Relaxed structures from a DFT study of an adlayer of atomic P on Si-terminated Mo3Si(110)

They can include metastable forms and reference structures, such as a clean host or a free molecule. Learned potentials proposed many of the starting structures, and made any amorphous part.

A slab (Mo48P18Si24), relaxed in rev-vdW-DF2 with the first 32 atoms held:
90
Lattice="11.9807 0 0 -3.9936 11.2955 0 0 0 22.5" pbc="T T F"
Si 5.99 0 6
Si 9.984 1.412 6
Si 1.997 2.824 6
Si 5.99 4.236 6
Si -1.997 5.648 6
Si 1.997 7.06 6
Si 5.99 8.472 6
Si -1.997 9.884 6
Mo 0.499 0.706 6.865
Mo 3.494 0.706 6.865
Mo -0.499 3.53 6.865
Mo 8.486 3.53 6.865
Mo 4.493 6.354 6.865
Mo 7.488 6.354 6.865
Mo 0.499 9.178 6.865
Mo 3.494 9.178 6.865
Mo 7.987 0.706 7.729
Mo 5.99 2.118 7.729
Mo 3.994 3.53 7.729
Mo 1.997 4.942 7.729
Mo 0 6.354 7.729
Mo -1.997 7.766 7.729
Mo 7.987 9.178 7.729
Mo 5.99 10.589 7.729
Mo 1.498 2.118 8.594
Mo 10.483 2.118 8.594
Mo 6.489 4.942 8.594
Mo 9.485 4.942 8.594
Mo 2.496 7.766 8.594
Mo 5.491 7.766 8.594
Mo -1.498 10.589 8.594
Mo 1.498 10.589 8.594
Si 11.977 0.006 9.428
Si 3.999 1.415 9.421
Si 3.998 5.652 9.428
Si 7.979 7.044 9.444
Si 0.006 8.478 9.425
Si 3.982 9.885 9.431
Si 8.016 2.855 9.472
Si -0.016 4.214 9.461
Mo 9.432 0.643 10.316
Mo 6.524 0.789 10.301
Mo 5.444 3.464 10.342
Mo 2.539 3.592 10.327
Mo 1.459 6.266 10.292
Mo -1.436 6.424 10.318
Mo -2.554 9.104 10.299
Mo 6.513 9.26 10.295
Mo 2.03 0.684 11.053
Mo 5.991 6.323 11.097
Mo 4.033 7.778 11.11
Mo 2.014 9.161 11.093
Mo 0.023 10.561 11.119
Mo 0.019 2.065 11.156
Mo 10.042 3.536 11.217
Mo 8.024 4.962 11.195
Mo 4.332 1.98 12.207
Mo 7.591 2.237 12.188
Mo 0.443 4.798 12.228
Mo 3.558 5.075 12.236
Mo 8.325 7.707 12.206
Mo -0.371 7.882 12.211
Mo 4.355 10.514 12.2
Mo 7.586 10.706 12.177
Si 2.007 7.002 12.636
Si -2.059 9.848 12.648
Si 6.004 0.124 12.705
Si -1.99 5.904 12.742
Si 5.992 8.58 12.689
Si 9.973 1.369 12.77
Si 1.963 2.867 12.756
Si 5.91 4.124 12.756
P 3.027 0.351 13.506
P 8.693 3.881 13.486
P 7.03 5.985 13.536
P 4.844 6.774 13.518
P 3.004 8.83 13.521
P 0.627 1.155 13.584
P 0.822 9.693 13.559
P -1.016 3.768 13.902
P 7.788 0.679 14.216
P 5.931 2.051 14.214
P 3.853 3.48 14.204
P 0.213 6.524 14.204
P -1.982 8.151 14.172
P 7.951 9.228 14.202
P 5.913 10.344 14.181
P 1.974 4.974 14.256
P 10.863 1.84 14.908
P -1.787 5.526 15.026

A slab (Mo48P18Si24), relaxed in rev-vdW-DF2 with the first 32 atoms held:
90
Lattice="11.9807 0 0 -3.9936 11.2955 0 0 0 22.5" pbc="T T F"
Si 5.99 0 6
Si 9.984 1.412 6
Si 1.997 2.824 6
Si 5.99 4.236 6
Si -1.997 5.648 6
Si 1.997 7.06 6
Si 5.99 8.472 6
Si -1.997 9.884 6
Mo 0.499 0.706 6.865
Mo 3.494 0.706 6.865
Mo -0.499 3.53 6.865
Mo 8.486 3.53 6.865
Mo 4.493 6.354 6.865
Mo 7.488 6.354 6.865
Mo 0.499 9.178 6.865
Mo 3.494 9.178 6.865
Mo 7.987 0.706 7.729
Mo 5.99 2.118 7.729
Mo 3.994 3.53 7.729
Mo 1.997 4.942 7.729
Mo 0 6.354 7.729
Mo -1.997 7.766 7.729
Mo 7.987 9.178 7.729
Mo 5.99 10.589 7.729
Mo 1.498 2.118 8.594
Mo 10.483 2.118 8.594
Mo 6.489 4.942 8.594
Mo 9.485 4.942 8.594
Mo 2.496 7.766 8.594
Mo 5.491 7.766 8.594
Mo -1.498 10.589 8.594
Mo 1.498 10.589 8.594
Si -0.004 0.015 9.441
Si 3.99 1.425 9.433
Si 8.008 2.829 9.45
Si 3.982 5.652 9.404
Si 7.989 7.063 9.413
Si 0.018 8.475 9.447
Si 3.985 9.898 9.426
Si -0.017 4.216 9.475
Mo 9.445 0.653 10.334
Mo 6.528 0.763 10.322
Mo 5.44 3.46 10.328
Mo 2.483 3.588 10.317
Mo 1.407 6.286 10.306
Mo -1.422 6.396 10.313
Mo -2.502 9.121 10.312
Mo 6.526 9.259 10.298
Mo 2.026 0.67 11.092
Mo 8.007 4.953 11.086
Mo 5.982 6.316 11.092
Mo 4.04 7.798 11.057
Mo 2.033 9.178 11.149
Mo 0.033 10.588 11.103
Mo 0.021 2.103 11.199
Mo 10.023 3.562 11.202
Mo 3.619 5.067 12.043
Mo 8.324 7.654 12.064
Mo 4.323 2.004 12.227
Mo 7.521 2.244 12.189
Mo 7.591 10.709 12.158
Mo -0.459 7.919 12.304
Mo 4.473 10.5 12.257
Mo 0.463 4.823 12.413
Si 1.968 6.951 12.624
Si 6.063 0.087 12.726
Si 5.901 4.169 12.739
Si 6.077 8.483 12.713
Si 9.965 1.452 12.771
Si 2.006 2.899 12.792
Si -1.897 5.9 12.8
Si -2.099 9.762 12.76
P 8.643 3.927 13.412
P 7.306 5.86 13.433
P 3.121 0.263 13.511
P 4.562 6.878 13.458
P 3.211 8.755 13.492
P 0.634 9.76 13.506
P 0.535 1.201 13.591
P 4.052 3.766 14.105
P 7.804 0.642 14.206
P 5.913 2.026 14.227
P 8.173 9.042 14.154
P 6.202 10.21 14.278
P -0.86 3.994 14.358
P 1.109 6.259 14.575
P 10.745 1.844 14.906
P 1.262 4.099 14.908
P -0.676 7.505 14.891
P 9.902 5.723 15.108

A slab (Mo48P20Si24), relaxed in rev-vdW-DF2 with the first 32 atoms held:
92
Lattice="11.9807 0 0 -3.9936 11.2955 0 0 0 22.5" pbc="T T F"
Si 5.99 0 6
Si 9.984 1.412 6
Si 1.997 2.824 6
Si 5.99 4.236 6
Si -1.997 5.648 6
Si 1.997 7.06 6
Si 5.99 8.472 6
Si -1.997 9.884 6
Mo 0.499 0.706 6.865
Mo 3.494 0.706 6.865
Mo -0.499 3.53 6.865
Mo 8.486 3.53 6.865
Mo 4.493 6.354 6.865
Mo 7.488 6.354 6.865
Mo 0.499 9.178 6.865
Mo 3.494 9.178 6.865
Mo 7.987 0.706 7.729
Mo 5.99 2.118 7.729
Mo 3.994 3.53 7.729
Mo 1.997 4.942 7.729
Mo 0 6.354 7.729
Mo -1.997 7.766 7.729
Mo 7.987 9.178 7.729
Mo 5.99 10.589 7.729
Mo 1.498 2.118 8.594
Mo 10.483 2.118 8.594
Mo 6.489 4.942 8.594
Mo 9.485 4.942 8.594
Mo 2.496 7.766 8.594
Mo 5.491 7.766 8.594
Mo -1.498 10.589 8.594
Mo 1.498 10.589 8.594
Si 11.976 0.002 9.435
Si 3.993 1.42 9.425
Si 7.991 2.838 9.429
Si 8 7.062 9.44
Si 3.99 9.878 9.441
Si -0.016 4.24 9.462
Si 3.974 5.666 9.451
Si -0.009 8.469 9.458
Mo 9.454 0.653 10.305
Mo 6.524 0.759 10.3
Mo 5.431 3.503 10.31
Mo 2.498 3.637 10.296
Mo 1.429 6.268 10.34
Mo -2.538 9.119 10.335
Mo 6.514 9.239 10.297
Mo -1.435 6.428 10.354
Mo 2.008 0.687 11.054
Mo 0.022 2.129 11.148
Mo 9.994 3.524 11.126
Mo 8.028 4.979 11.139
Mo 5.999 6.339 11.08
Mo 1.991 9.158 11.065
Mo 0.028 10.605 11.146
Mo 4.016 7.765 11.171
Mo 4.319 2.061 12.133
Mo 7.52 2.282 12.127
Mo 4.406 10.475 12.223
Mo 7.574 10.735 12.181
Mo 3.575 5.093 12.287
Mo 8.362 7.672 12.252
Mo -0.362 7.949 12.319
Mo 0.333 4.769 12.455
Si 2.06 2.954 12.649
Si 6.056 0.19 12.71
Si 9.905 1.218 12.721
Si 5.982 4.12 12.722
Si 1.926 6.87 12.694
Si 6.081 8.643 12.725
Si -2.019 9.779 12.733
Si -1.92 5.822 12.762
P 0.888 1.047 13.417
P 3.055 8.866 13.419
P 3.08 0.406 13.489
P 8.79 3.851 13.46
P 7.014 6.032 13.495
P 4.872 6.786 13.458
P 0.939 9.687 13.508
P -1.029 3.045 13.553
P 4.548 3.414 14.275
P 8.449 9.063 14.303
P 8.514 0.51 14.428
P 6.544 1.591 14.415
P 9.298 6.803 14.72
P 5.161 9.697 14.716
P 7.167 10.794 14.729
P 1.451 3.779 14.789
P 3.239 5.1 14.816
P 0.863 7.141 14.769
P -0.99 8.331 14.766
P -0.194 5.224 14.892

A slab (Mo48P20Si24), relaxed in rev-vdW-DF2 with the first 32 atoms held:
92
Lattice="11.9807 0 0 -3.9936 11.2955 0 0 0 22.5" pbc="T T F"
Si 5.99 0 6
Si 9.984 1.412 6
Si 1.997 2.824 6
Si 5.99 4.236 6
Si -1.997 5.648 6
Si 1.997 7.06 6
Si 5.99 8.472 6
Si -1.997 9.884 6
Mo 0.499 0.706 6.865
Mo 3.494 0.706 6.865
Mo -0.499 3.53 6.865
Mo 8.486 3.53 6.865
Mo 4.493 6.354 6.865
Mo 7.488 6.354 6.865
Mo 0.499 9.178 6.865
Mo 3.494 9.178 6.865
Mo 7.987 0.706 7.729
Mo 5.99 2.118 7.729
Mo 3.994 3.53 7.729
Mo 1.997 4.942 7.729
Mo 0 6.354 7.729
Mo -1.997 7.766 7.729
Mo 7.987 9.178 7.729
Mo 5.99 10.589 7.729
Mo 1.498 2.118 8.594
Mo 10.483 2.118 8.594
Mo 6.489 4.942 8.594
Mo 9.485 4.942 8.594
Mo 2.496 7.766 8.594
Mo 5.491 7.766 8.594
Mo -1.498 10.589 8.594
Mo 1.498 10.589 8.594
Si 3.993 1.401 9.432
Si 7.993 2.81 9.436
Si 3.983 5.645 9.448
Si 7.993 7.062 9.432
Si -0.004 8.466 9.44
Si 11.976 0.009 9.456
Si 0 4.216 9.452
Si 4.014 9.869 9.461
Mo 9.438 0.63 10.335
Mo 6.559 0.753 10.299
Mo 5.455 3.468 10.292
Mo 1.458 6.288 10.309
Mo -1.464 6.394 10.323
Mo -2.526 9.117 10.306
Mo 6.532 9.248 10.337
Mo 2.524 3.587 10.352
Mo 2.003 0.731 11.1
Mo 9.956 3.521 11.092
Mo 7.96 4.927 11.1
Mo 5.993 6.376 11.06
Mo 1.994 9.18 11.055
Mo -0.035 2.094 11.182
Mo 3.961 7.732 11.186
Mo -0.026 10.57 11.173
Mo 4.497 1.98 12.132
Mo 0.396 4.761 12.196
Mo 8.409 7.608 12.184
Mo -0.407 7.863 12.229
Mo 7.642 2.241 12.267
Mo 3.611 5.04 12.306
Mo 4.362 10.407 12.278
Mo 7.629 10.703 12.275
Si 6.055 0.16 12.661
Si 5.945 4.178 12.665
Si -1.975 5.809 12.738
Si 1.862 6.842 12.738
Si 6.052 8.619 12.728
Si -2.073 9.752 12.735
Si 9.863 1.185 12.784
Si 2.084 3.008 12.815
P -0.906 3.121 13.449
P 3.077 8.671 13.449
P 0.946 9.458 13.391
P 3.212 0.425 13.459
P 1.025 1.073 13.512
P 8.943 3.939 13.488
P 7.146 5.979 13.476
P 4.98 6.7 13.501
P 5.713 2.694 14.281
P 7.5 9.361 14.342
P -0.58 6.526 14.373
P 3.47 3.811 14.536
P 0.772 4.768 14.724
P 8.819 7.637 14.746
P -1.211 8.778 14.669
P 4.943 10.047 14.742
P 10.701 0.207 14.757
P 7.74 1.947 14.797
P 2.748 5.865 14.764
P 3.05 11.159 14.757

A slab (Mo48P20Si24), relaxed in rev-vdW-DF2 with the first 32 atoms held:
92
Lattice="11.9807 0 0 -3.9936 11.2955 0 0 0 22.5" pbc="T T F"
Si 5.99 0 6
Si 9.984 1.412 6
Si 1.997 2.824 6
Si 5.99 4.236 6
Si -1.997 5.648 6
Si 1.997 7.06 6
Si 5.99 8.472 6
Si -1.997 9.884 6
Mo 0.499 0.706 6.865
Mo 3.494 0.706 6.865
Mo -0.499 3.53 6.865
Mo 8.486 3.53 6.865
Mo 4.493 6.354 6.865
Mo 7.488 6.354 6.865
Mo 0.499 9.178 6.865
Mo 3.494 9.178 6.865
Mo 7.987 0.706 7.729
Mo 5.99 2.118 7.729
Mo 3.994 3.53 7.729
Mo 1.997 4.942 7.729
Mo 0 6.354 7.729
Mo -1.997 7.766 7.729
Mo 7.987 9.178 7.729
Mo 5.99 10.589 7.729
Mo 1.498 2.118 8.594
Mo 10.483 2.118 8.594
Mo 6.489 4.942 8.594
Mo 9.485 4.942 8.594
Mo 2.496 7.766 8.594
Mo 5.491 7.766 8.594
Mo -1.498 10.589 8.594
Mo 1.498 10.589 8.594
Si 3.997 1.411 9.447
Si 7.993 2.816 9.445
Si 3.994 5.651 9.399
Si 7.982 7.065 9.43
Si 3.998 9.883 9.421
Si -0.025 4.224 9.473
Si -0.002 8.466 9.457
Si 7.971 11.287 9.455
Mo 9.477 0.656 10.32
Mo 6.515 0.786 10.307
Mo 5.461 3.491 10.328
Mo 2.516 3.617 10.312
Mo 1.429 6.259 10.339
Mo -1.435 6.415 10.344
Mo -2.532 9.121 10.312
Mo 6.536 9.223 10.327
Mo 1.986 0.688 11.068
Mo 8.038 4.95 11.058
Mo 5.994 6.337 11.13
Mo 3.979 7.721 11.08
Mo 1.986 9.16 11.069
Mo -0.004 2.077 11.175
Mo 9.987 3.491 11.155
Mo 0.011 10.597 11.193
Mo 3.637 5.058 12.065
Mo 8.4 7.596 12.109
Mo 4.369 10.431 12.105
Mo 4.375 2.075 12.202
Mo 7.522 2.322 12.254
Mo -0.318 7.939 12.302
Mo 0.327 4.779 12.357
Mo 7.542 10.582 12.443
Si 6.131 0.132 12.685
Si 2.049 2.942 12.685
Si 2.035 6.867 12.702
Si 5.886 8.49 12.72
Si -2.067 9.748 12.729
Si 9.815 1.154 12.786
Si 6.049 4.336 12.751
Si -1.961 5.828 12.752
P 3.213 8.742 13.387
P 3.088 0.414 13.452
P 0.905 1.039 13.463
P -1.058 3.042 13.519
P 8.788 4.007 13.483
P 1.04 9.614 13.513
P 6.87 6.36 13.632
P 4.474 3.759 14.223
P 5.998 1.676 14.344
P 3.167 5.658 14.498
P 9.085 7.129 14.52
P 4.529 10.822 14.6
P 1.532 4.15 14.694
P 0.568 7.327 14.695
P -1.241 8.605 14.669
P 7.583 9.29 14.705
P 8.162 1.762 14.756
P -0.336 5.287 14.792
P 5.759 7.928 14.923
P 6.716 11.283 14.899

A slab (Mo48P24Si24), relaxed in rev-vdW-DF2 with the first 32 atoms held:
96
Lattice="11.9807 0 0 -3.9936 11.2955 0 0 0 22.5" pbc="T T F"
Si 5.99 0 6
Si 9.984 1.412 6
Si 1.997 2.824 6
Si 5.99 4.236 6
Si -1.997 5.648 6
Si 1.997 7.06 6
Si 5.99 8.472 6
Si -1.997 9.884 6
Mo 0.499 0.706 6.865
Mo 3.494 0.706 6.865
Mo -0.499 3.53 6.865
Mo 8.486 3.53 6.865
Mo 4.493 6.354 6.865
Mo 7.488 6.354 6.865
Mo 0.499 9.178 6.865
Mo 3.494 9.178 6.865
Mo 7.987 0.706 7.729
Mo 5.99 2.118 7.729
Mo 3.994 3.53 7.729
Mo 1.997 4.942 7.729
Mo 0 6.354 7.729
Mo -1.997 7.766 7.729
Mo 7.987 9.178 7.729
Mo 5.99 10.589 7.729
Mo 1.498 2.118 8.594
Mo 10.483 2.118 8.594
Mo 6.489 4.942 8.594
Mo 9.485 4.942 8.594
Mo 2.496 7.766 8.594
Mo 5.491 7.766 8.594
Mo -1.498 10.589 8.594
Mo 1.498 10.589 8.594
Si 4.021 1.407 9.377
Si 4.014 5.661 9.446
Si 0.009 8.456 9.442
Si 8.003 2.831 9.49
Si -0.027 4.238 9.456
Si 7.979 7.049 9.47
Si 3.974 9.878 9.461
Si 7.982 11.294 9.451
Mo 9.421 0.633 10.302
Mo 5.473 3.452 10.291
Mo 2.522 3.586 10.258
Mo 1.474 6.312 10.338
Mo -1.452 6.431 10.302
Mo -2.534 9.112 10.32
Mo 6.51 9.25 10.347
Mo 6.55 0.739 10.37
Mo 2.05 0.738 11.03
Mo -0.009 10.576 11.031
Mo 0.003 2.115 11.134
Mo 3.962 7.801 11.137
Mo 9.965 3.529 11.236
Mo 5.961 6.414 11.199
Mo 1.964 9.166 11.165
Mo 7.944 4.99 11.259
Mo 4.413 1.941 12.067
Mo 0.426 4.817 12.171
Mo 3.593 4.986 12.155
Mo 8.397 7.745 12.209
Mo 7.591 10.718 12.238
Mo -0.352 7.86 12.321
Mo 7.593 2.232 12.365
Mo 4.305 10.53 12.353
Si 9.955 1.326 12.614
Si 2.042 2.922 12.624
Si 5.928 4.058 12.642
Si -1.86 5.666 12.664
Si -1.936 10.042 12.674
Si 5.79 0.009 12.77
Si 2.035 6.87 12.824
Si 6.006 8.58 12.798
P 1.109 1.021 13.341
P 4.972 6.25 13.532
P 7.757 5.902 13.648
P 3.359 8.778 13.624
P 9.244 3.428 13.708
P 0.499 9.627 13.806
P 7.845 9.223 14.216
P 7.267 0.719 14.346
P 3.285 3.764 14.342
P 0.124 6.372 14.276
P -2.039 8.102 14.362
P 0.234 3.943 14.492
P 10.849 0.509 14.581
P 4.507 1.979 14.623
P 6.596 2.928 14.746
P 9.526 5.44 14.881
P 4.986 7.966 14.886
P -1.365 10.261 14.89
P 4.914 10.749 14.907
P 6.203 5.237 15.078
P 2.134 6.781 15.219
P 10.581 2.672 15.311
P 1.946 9.043 15.385
P 1.788 3.954 15.945

A slab (Mo48P24Si24), relaxed in rev-vdW-DF2 with the first 32 atoms held:
96
Lattice="11.9807 0 0 -3.9936 11.2955 0 0 0 22.5" pbc="T T F"
Si 5.99 0 6
Si 9.984 1.412 6
Si 1.997 2.824 6
Si 5.99 4.236 6
Si -1.997 5.648 6
Si 1.997 7.06 6
Si 5.99 8.472 6
Si -1.997 9.884 6
Mo 0.499 0.706 6.865
Mo 3.494 0.706 6.865
Mo -0.499 3.53 6.865
Mo 8.486 3.53 6.865
Mo 4.493 6.354 6.865
Mo 7.488 6.354 6.865
Mo 0.499 9.178 6.865
Mo 3.494 9.178 6.865
Mo 7.987 0.706 7.729
Mo 5.99 2.118 7.729
Mo 3.994 3.53 7.729
Mo 1.997 4.942 7.729
Mo 0 6.354 7.729
Mo -1.997 7.766 7.729
Mo 7.987 9.178 7.729
Mo 5.99 10.589 7.729
Mo 1.498 2.118 8.594
Mo 10.483 2.118 8.594
Mo 6.489 4.942 8.594
Mo 9.485 4.942 8.594
Mo 2.496 7.766 8.594
Mo 5.491 7.766 8.594
Mo -1.498 10.589 8.594
Mo 1.498 10.589 8.594
Si 3.995 1.415 9.452
Si 7.985 2.823 9.451
Si 0.001 4.239 9.452
Si 3.991 5.646 9.452
Si 7.988 7.062 9.452
Si -0.002 8.469 9.452
Si 3.995 9.887 9.452
Si 7.985 11.293 9.452
Mo 9.43 0.628 10.319
Mo 6.545 0.784 10.319
Mo 5.437 3.452 10.319
Mo 2.551 3.607 10.319
Mo 1.443 6.276 10.319
Mo -1.443 6.431 10.32
Mo -2.551 9.1 10.319
Mo 6.544 9.255 10.319
Mo 1.996 0.706 11.096
Mo 0 2.118 11.096
Mo 9.983 3.531 11.097
Mo 7.987 4.942 11.097
Mo 5.99 6.354 11.095
Mo 3.993 7.766 11.096
Mo 1.996 9.178 11.096
Mo -0.001 10.59 11.096
Mo 4.37 1.947 12.31
Mo 7.607 2.291 12.311
Mo 0.377 4.771 12.307
Mo 3.613 5.115 12.31
Mo 8.364 7.596 12.31
Mo -0.381 7.94 12.309
Mo 4.371 10.419 12.311
Mo 7.606 10.763 12.309
Si 6.1 0.157 12.669
Si 9.87 1.258 12.668
Si 2.106 2.981 12.669
Si 5.876 4.081 12.669
Si -1.887 5.806 12.669
Si 1.883 6.905 12.669
Si 6.1 8.629 12.669
Si -2.111 9.73 12.669
P 3.116 0.178 13.44
P 0.869 1.24 13.442
P -0.877 3.002 13.44
P 8.856 4.065 13.442
P 7.112 5.824 13.439
P 4.865 6.886 13.441
P 3.118 8.649 13.439
P 0.871 9.711 13.442
P 10.731 0.116 14.722
P 5.236 1.308 14.72
P 8.501 1.69 14.723
P 3.466 2.55 14.724
P 6.739 2.942 14.724
P 1.242 4.131 14.718
P 4.507 4.513 14.722
P -0.527 5.375 14.722
P 2.745 5.765 14.723
P 9.229 6.955 14.72
P 0.514 7.338 14.72
P 7.46 8.198 14.724
P -1.248 8.589 14.722
P 5.234 9.778 14.722
P -3.48 10.162 14.723
P 3.466 11.023 14.725

A slab (Mo48P24Si24), relaxed in rev-vdW-DF2 with the first 32 atoms held:
96
Lattice="11.9807 0 0 -3.9936 11.2955 0 0 0 22.5" pbc="T T F"
Si 5.99 0 6
Si 9.984 1.412 6
Si 1.997 2.824 6
Si 5.99 4.236 6
Si -1.997 5.648 6
Si 1.997 7.06 6
Si 5.99 8.472 6
Si -1.997 9.884 6
Mo 0.499 0.706 6.865
Mo 3.494 0.706 6.865
Mo -0.499 3.53 6.865
Mo 8.486 3.53 6.865
Mo 4.493 6.354 6.865
Mo 7.488 6.354 6.865
Mo 0.499 9.178 6.865
Mo 3.494 9.178 6.865
Mo 7.987 0.706 7.729
Mo 5.99 2.118 7.729
Mo 3.994 3.53 7.729
Mo 1.997 4.942 7.729
Mo 0 6.354 7.729
Mo -1.997 7.766 7.729
Mo 7.987 9.178 7.729
Mo 5.99 10.589 7.729
Mo 1.498 2.118 8.594
Mo 10.483 2.118 8.594
Mo 6.489 4.942 8.594
Mo 9.485 4.942 8.594
Mo 2.496 7.766 8.594
Mo 5.491 7.766 8.594
Mo -1.498 10.589 8.594
Mo 1.498 10.589 8.594
Si 4.015 1.433 9.39
Si -0.02 4.221 9.437
Si 3.979 5.622 9.428
Si 7.99 7.055 9.443
Si 3.972 9.894 9.449
Si 0.001 0 9.453
Si 8.007 2.839 9.498
Si 0.021 8.461 9.464
Mo 9.424 0.614 10.33
Mo 6.565 0.75 10.343
Mo 2.539 3.583 10.331
Mo 1.456 6.311 10.341
Mo -1.471 6.43 10.32
Mo -2.504 9.136 10.32
Mo 6.522 9.242 10.28
Mo 5.453 3.482 10.367
Mo 3.956 7.766 11.021
Mo 0.001 10.607 11.031
Mo 2.045 0.727 11.072
Mo -0.033 2.079 11.135
Mo 5.934 6.36 11.084
Mo 7.958 4.995 11.225
Mo 1.999 9.183 11.235
Mo 9.976 3.535 11.254
Mo 4.374 1.993 12.084
Mo 0.416 4.785 12.073
Mo 8.339 7.714 12.14
Mo 7.562 10.694 12.228
Mo 7.607 2.24 12.318
Mo -0.41 7.875 12.346
Mo 3.577 5.087 12.366
Mo 4.388 10.377 12.43
Si 6.016 8.532 12.62
Si 5.946 0.146 12.697
Si 9.942 1.262 12.659
Si 1.917 2.895 12.666
Si -1.866 9.986 12.725
Si 5.992 4.209 12.771
Si -1.836 5.712 12.755
Si 1.899 6.919 12.754
P 1.078 0.932 13.387
P 4.76 6.827 13.548
P 0.602 9.801 13.5
P 9.287 3.384 13.667
P 7.678 6.004 13.694
P 3.258 8.589 13.697
P 8.08 9.129 14.117
P 3.462 3.324 14.23
P 7.437 0.592 14.326
P 0.701 4.538 14.453
P 4.804 1.69 14.628
P 6.623 3.053 14.632
P -1.46 7.809 14.623
P 10.795 0.256 14.666
P 2.768 5.25 14.947
P 9.381 5.34 14.905
P 0.678 7.305 14.851
P -1.97 9.991 15.021
P 5.016 10.214 14.966
P 6.124 6.498 15.308
P 1.786 9.19 15.344
P 10.203 2.289 15.405
P 6.674 8.611 15.763
P 0.067 3.315 16.036

A slab (Mo48P24Si24), relaxed in rev-vdW-DF2 with the first 32 atoms held:
96
Lattice="11.9807 0 0 -3.9936 11.2955 0 0 0 22.5" pbc="T T F"
Si 5.99 0 6
Si 9.984 1.412 6
Si 1.997 2.824 6
Si 5.99 4.236 6
Si -1.997 5.648 6
Si 1.997 7.06 6
Si 5.99 8.472 6
Si -1.997 9.884 6
Mo 0.499 0.706 6.865
Mo 3.494 0.706 6.865
Mo -0.499 3.53 6.865
Mo 8.486 3.53 6.865
Mo 4.493 6.354 6.865
Mo 7.488 6.354 6.865
Mo 0.499 9.178 6.865
Mo 3.494 9.178 6.865
Mo 7.987 0.706 7.729
Mo 5.99 2.118 7.729
Mo 3.994 3.53 7.729
Mo 1.997 4.942 7.729
Mo 0 6.354 7.729
Mo -1.997 7.766 7.729
Mo 7.987 9.178 7.729
Mo 5.99 10.589 7.729
Mo 1.498 2.118 8.594
Mo 10.483 2.118 8.594
Mo 6.489 4.942 8.594
Mo 9.485 4.942 8.594
Mo 2.496 7.766 8.594
Mo 5.491 7.766 8.594
Mo -1.498 10.589 8.594
Mo 1.498 10.589 8.594
Si 0.004 0.016 9.406
Si 3.995 1.44 9.419
Si 0.031 8.463 9.439
Si 3.963 9.889 9.431
Si 7.987 2.841 9.495
Si -0.018 4.227 9.467
Si 4.006 5.63 9.455
Si 7.971 7.027 9.472
Mo -2.518 9.087 10.248
Mo 9.448 0.664 10.267
Mo 6.509 0.778 10.338
Mo 5.454 3.528 10.348
Mo 2.54 3.588 10.341
Mo 1.469 6.267 10.329
Mo -1.467 6.393 10.276
Mo 6.512 9.2 10.262
Mo 1.99 0.709 11.104
Mo 3.913 7.763 11.053
Mo -0.022 10.622 11.091
Mo 0.039 2.152 11.157
Mo 9.963 3.493 11.249
Mo 7.953 4.97 11.216
Mo 5.931 6.418 11.21
Mo 1.937 9.219 11.219
Mo 7.647 10.575 12.039
Mo 4.43 1.986 12.141
Mo 4.394 10.503 12.108
Mo 0.395 4.787 12.215
Mo 8.442 7.669 12.242
Mo -0.449 7.886 12.156
Mo 7.579 2.197 12.313
Mo 3.585 5.024 12.435
Si 10.145 1.186 12.673
Si -1.892 5.623 12.689
Si 1.838 6.918 12.7
Si 6.053 8.644 12.747
Si -1.979 9.79 12.653
Si 5.982 0.093 12.833
Si 2.057 2.978 12.831
Si 5.968 4.157 12.789
P 3.104 0.474 13.416
P 0.593 1.036 13.361
P 3.565 8.732 13.432
P 4.808 6.732 13.534
P 0.729 9.416 13.605
P 9.28 3.281 13.665
P 7.65 5.944 13.693
P 8.182 0.525 14.14
P 7.974 9.308 14.116
P -1.805 7.72 14.228
P 0.103 3.766 14.521
P 4.787 2.15 14.649
P 6.762 3.147 14.632
P 0.451 5.853 14.699
P 3.588 4.131 14.765
P 2.679 6.199 14.755
P 9.362 5.198 14.876
P 10.023 1.623 14.951
P -2.056 9.835 15.048
P 1.937 2.679 15.145
P 6.155 8.7 15.175
P 2.299 11.289 15.222
P 6.172 6.467 15.327
P 2.279 9.047 15.256
